Relaxed structures from a DFT study of H2 adsorbed on Si0.5Ge0.5(100), with OH on each dimer's Si and H on its Ge, on alternate sides of the row

They can include metastable forms and reference structures, such as a clean host or a free molecule. Learned potentials proposed many of the starting structures, and made any amorphous part.

A slab (Ge28H26O4Si28), relaxed in r2SCAN+rVV10 with the first 32 atoms held:
86
Lattice="11.0667 0 0 0 11.0667 0 0 0 28" pbc="T T F"
H 3.598 0.842 5.015
H 9.121 0.841 5.006
H 4.704 1.916 5.021
H 10.257 1.954 5.036
H 0.807 3.582 5.037
H 6.372 3.599 5.017
H 1.93 4.685 5.029
H 7.483 4.721 5.046
H 9.133 6.326 5.044
H 3.584 6.371 5
H 4.724 7.489 5.036
H 10.237 7.505 5.044
H 0.831 9.102 5.049
H 6.342 9.119 5.042
H 1.928 10.234 5.017
H 7.467 10.225 5.018
Ge 2.767 0 5.959
Ge 8.3 0 5.959
Si 0 2.767 5.959
Ge 5.533 2.767 5.959
Ge 2.767 5.533 5.959
Si 8.3 5.533 5.959
Si 0 8.3 5.959
Si 5.533 8.3 5.959
Si 1.383 1.383 7.343
Ge 6.917 1.383 7.343
Si 4.15 4.15 7.343
Ge 9.683 4.15 7.343
Si 1.383 6.917 7.343
Si 6.917 6.917 7.343
Ge 4.15 9.683 7.343
Ge 9.683 9.683 7.343
Si 2.723 2.809 8.675
Si 0.049 5.517 8.703
Ge 5.537 5.529 8.721
Ge 2.755 8.274 8.742
Si 8.257 8.305 8.688
Si 5.546 11.052 8.715
Ge 0.002 0.041 8.761
Ge 8.333 2.738 8.786
Ge 4.116 1.39 9.99
Ge 9.664 6.905 9.989
Si 1.367 4.134 10.132
Si 6.935 4.157 10.063
Si 1.398 9.695 10.06
Si 9.719 1.396 10.224
Ge 4.163 6.913 10.217
Ge 6.904 9.672 10.164
Ge 5.53 2.782 11.38
Si 8.286 5.537 11.357
Ge 11.052 8.324 11.377
Si 2.772 11.052 11.359
Si 0.039 2.766 11.569
Ge 2.728 5.493 11.618
Si 5.537 8.305 11.627
Ge 8.339 11.064 11.628
Si 1.454 1.29 12.811
Si 6.985 6.841 12.825
Si 4.083 9.757 12.835
Ge 6.832 1.431 12.933
Ge 9.638 4.225 12.853
Ge 1.29 6.981 12.94
Si 9.765 9.617 12.915
Ge 4.213 4.084 12.969
Si 5.008 0.426 14.112
Ge 3.265 2.158 14.138
Si 6.056 5.094 14.12
Si 10.52 6.032 14.139
Ge 8.794 7.778 14.106
Ge 2.255 8.888 14.122
Si 0.487 10.61 14.077
Ge 7.771 3.328 14.153
H 8.361 8.13 15.544
H 2.828 2.475 15.582
H 8.174 2.985 15.6
H 2.652 8.55 15.57
O 5.379 10.934 15.63
O 0.008 11.055 15.603
O 10.831 5.494 15.677
O 5.62 5.558 15.654
H 2.407 5.297 15.811
H 3.092 5.564 15.931
H 0.584 0.601 16.07
H 6.184 6.212 16.076
H 5.917 0.442 16.18
H 0.197 6.112 16.272

A slab (Ge28H26O4Si28), relaxed in r2SCAN+rVV10 with the first 32 atoms held:
86
Lattice="11.0667 0 0 0 11.0667 0 0 0 28" pbc="T T F"
H 3.598 0.842 5.015
H 9.121 0.841 5.006
H 4.704 1.916 5.021
H 10.257 1.954 5.036
H 0.807 3.582 5.037
H 6.372 3.599 5.017
H 1.93 4.685 5.029
H 7.483 4.721 5.046
H 9.133 6.326 5.044
H 3.584 6.371 5
H 4.724 7.489 5.036
H 10.237 7.505 5.044
H 0.831 9.102 5.049
H 6.342 9.119 5.042
H 1.928 10.234 5.017
H 7.467 10.225 5.018
Ge 2.767 0 5.959
Ge 8.3 0 5.959
Si 0 2.767 5.959
Ge 5.533 2.767 5.959
Ge 2.767 5.533 5.959
Si 8.3 5.533 5.959
Si 0 8.3 5.959
Si 5.533 8.3 5.959
Si 1.383 1.383 7.343
Ge 6.917 1.383 7.343
Si 4.15 4.15 7.343
Ge 9.683 4.15 7.343
Si 1.383 6.917 7.343
Si 6.917 6.917 7.343
Ge 4.15 9.683 7.343
Ge 9.683 9.683 7.343
Si 2.723 2.808 8.674
Si 0.047 5.518 8.703
Ge 5.539 5.528 8.721
Ge 2.755 8.275 8.742
Si 8.257 8.305 8.689
Si 5.548 11.051 8.714
Ge 0.001 0.041 8.761
Ge 8.334 2.736 8.787
Ge 4.118 1.389 9.988
Ge 9.662 6.906 9.992
Si 1.365 4.132 10.129
Si 6.936 4.155 10.064
Si 1.397 9.695 10.06
Si 9.715 1.392 10.226
Ge 4.168 6.916 10.215
Ge 6.907 9.673 10.167
Ge 5.534 2.775 11.38
Si 8.285 5.536 11.36
Ge 11.047 8.331 11.379
Si 2.774 11.051 11.355
Si 0.035 2.764 11.566
Ge 2.729 5.494 11.605
Si 5.542 8.305 11.629
Ge 8.338 11.062 11.641
Si 1.451 1.289 12.802
Si 6.987 6.84 12.832
Si 4.085 9.758 12.834
Ge 6.828 1.431 12.947
Ge 9.635 4.221 12.853
Ge 1.293 6.979 12.925
Si 9.765 9.613 12.934
Ge 4.213 4.087 12.954
Si 4.988 0.435 14.117
Ge 3.253 2.172 14.128
Si 6.045 5.094 14.119
Si 10.539 6.019 14.133
Ge 8.805 7.76 14.115
Ge 2.26 8.88 14.116
Si 0.5 10.607 14.078
Ge 7.765 3.333 14.158
O 0.063 0.003 15.614
H 2.816 2.495 15.572
H 8.171 2.996 15.605
O 5.572 5.545 15.645
H 8.373 8.097 15.554
H 2.656 8.537 15.564
O 5.318 10.945 15.646
O 10.889 5.479 15.661
H 7.95 10.803 15.771
H 8.626 0.021 15.904
H 0.655 0.621 16.053
H 6.129 6.187 16.094
H 5.766 0.488 16.239
H 0.348 6.061 16.216

A slab (Ge28H26O4Si28), relaxed in r2SCAN+rVV10 with the first 32 atoms held:
86
Lattice="11.0667 0 0 0 11.0667 0 0 0 28" pbc="T T F"
H 3.598 0.842 5.015
H 9.121 0.841 5.006
H 4.704 1.916 5.021
H 10.257 1.954 5.036
H 0.807 3.582 5.037
H 6.372 3.599 5.017
H 1.93 4.685 5.029
H 7.483 4.721 5.046
H 9.133 6.326 5.044
H 3.584 6.371 5
H 4.724 7.489 5.036
H 10.237 7.505 5.044
H 0.831 9.102 5.049
H 6.342 9.119 5.042
H 1.928 10.234 5.017
H 7.467 10.225 5.018
Ge 2.767 0 5.959
Ge 8.3 0 5.959
Si 0 2.767 5.959
Ge 5.533 2.767 5.959
Ge 2.767 5.533 5.959
Si 8.3 5.533 5.959
Si 0 8.3 5.959
Si 5.533 8.3 5.959
Si 1.383 1.383 7.343
Ge 6.917 1.383 7.343
Si 4.15 4.15 7.343
Ge 9.683 4.15 7.343
Si 1.383 6.917 7.343
Si 6.917 6.917 7.343
Ge 4.15 9.683 7.343
Ge 9.683 9.683 7.343
Si 2.723 2.809 8.675
Si 0.048 5.516 8.703
Ge 5.537 5.529 8.722
Ge 2.755 8.275 8.742
Si 8.257 8.305 8.688
Si 5.546 11.052 8.715
Ge 0.001 0.041 8.761
Ge 8.333 2.738 8.787
Ge 4.116 1.39 9.99
Ge 9.664 6.904 9.989
Si 1.366 4.131 10.131
Si 6.937 4.159 10.064
Si 1.399 9.697 10.06
Si 9.719 1.396 10.224
Ge 4.163 6.914 10.217
Ge 6.904 9.671 10.163
Ge 5.532 2.781 11.378
Si 8.288 5.537 11.361
Ge 11.052 8.325 11.375
Si 2.772 11.053 11.36
Si 0.036 2.767 11.571
Ge 2.726 5.493 11.615
Si 5.538 8.305 11.628
Ge 8.34 11.062 11.627
Si 1.449 1.288 12.811
Si 6.983 6.84 12.828
Si 4.084 9.759 12.836
Ge 6.835 1.433 12.933
Ge 9.649 4.237 12.86
Ge 1.29 6.982 12.938
Si 9.765 9.613 12.917
Ge 4.215 4.086 12.964
Si 5.012 0.427 14.112
Ge 3.265 2.158 14.13
Ge 7.777 3.33 14.149
Si 6.057 5.09 14.121
Ge 8.782 7.782 14.115
Ge 2.258 8.886 14.122
Si 0.487 10.603 14.079
Si 10.518 6.061 14.157
H 8.352 8.141 15.548
H 2.828 2.48 15.577
H 8.173 2.985 15.597
H 2.658 8.546 15.569
O 5.38 10.94 15.632
O -0.001 11.047 15.603
O 5.61 5.54 15.654
O 10.807 5.697 15.745
H 2.69 5.066 16.012
H 0.634 5.424 15.971
H 2.644 5.81 15.996
H 0.631 0.478 16.128
H 6.209 6.131 16.119
H 5.943 0.435 16.172
